Relaxed point defects in Ni3Ge2 (Pmma)

Each is one defect in a periodic cell, named by the atoms that it adds and removes. Nearby atoms may have rearranged, and its site needn't be the most stable one. Unless it was free, the lattice is the bulk crystal's, which may come from another functional.

One interstitial C atom (CGe24Ni36), relaxed in PBEsol with the lattice free:
61
Lattice="4.9369 3.7973 -6.7024 -4.9369 3.7973 -6.7024 -4.9369 7.5979 6.7042" pbc="T T T"
Ni -1.233 7.601 -11.211
Ni -2.468 5.717 -10.053
Ni 0.002 5.717 -10.053
Ni -2.46 9.484 -10.019
Ge -1.233 7.548 -8.865
Ge -3.723 5.698 -7.565
Ge 1.257 5.698 -7.565
Ge -3.706 9.494 -7.569
Ge -3.754 13.311 -7.566
Ni -4.936 3.818 -6.695
Ni -2.469 3.793 -6.685
Ni 0.003 3.793 -6.685
Ni 2.47 3.818 -6.695
Ni -2.475 7.504 -6.711
Ni 0.008 7.504 -6.711
Ni -4.937 7.625 -6.691
Ni -4.933 11.358 -6.671
Ni -2.477 11.515 -6.717
Ge -1.233 9.509 -6.46
Ge -1.233 5.691 -5.803
Ge -3.709 3.809 -4.558
Ge 1.243 3.809 -4.558
Ge -3.718 7.559 -4.558
Ge 1.252 7.559 -4.558
Ge -3.713 11.439 -4.553
Ni -1.233 3.805 -4.48
Ni -6.17 7.563 -4.491
C -1.233 9.492 -4.533
Ni -6.17 11.44 -4.474
Ni -1.233 11.356 -4.474
Ni -1.233 7.635 -4.447
Ni -2.473 5.696 -3.381
Ni 0.007 5.696 -3.381
Ni -4.933 9.505 -3.392
Ni -4.943 5.687 -3.317
Ni -2.489 9.521 -3.211
Ni 0.023 9.521 -3.211
Ni -3.678 3.799 -2.209
Ni 1.211 3.799 -2.209
Ni -3.701 7.59 -2.205
Ni 1.235 7.59 -2.205
Ge -6.17 7.675 -2.159
Ni -3.737 11.421 -2.194
Ge -1.233 3.803 -2.128
Ge -1.233 7.461 -2.072
Ge -6.17 11.392 -2.123
Ge -1.233 11.536 -2.094
Ge -3.697 5.697 -0.867
Ge -3.65 9.513 -0.864
Ni -2.466 3.828 0.011
Ni -2.471 7.561 0.031
Ni -4.926 7.718 -0.014
Ge -1.233 9.501 0.84
Ge -1.233 1.908 0.859
Ge -1.233 5.701 0.943
Ge -6.17 9.514 0.909
Ge -3.69 7.642 2.15
Ni -2.47 5.707 3.311
Ni -7.405 9.501 3.334
Ni -4.935 9.501 3.334
Ni -3.666 7.623 4.508
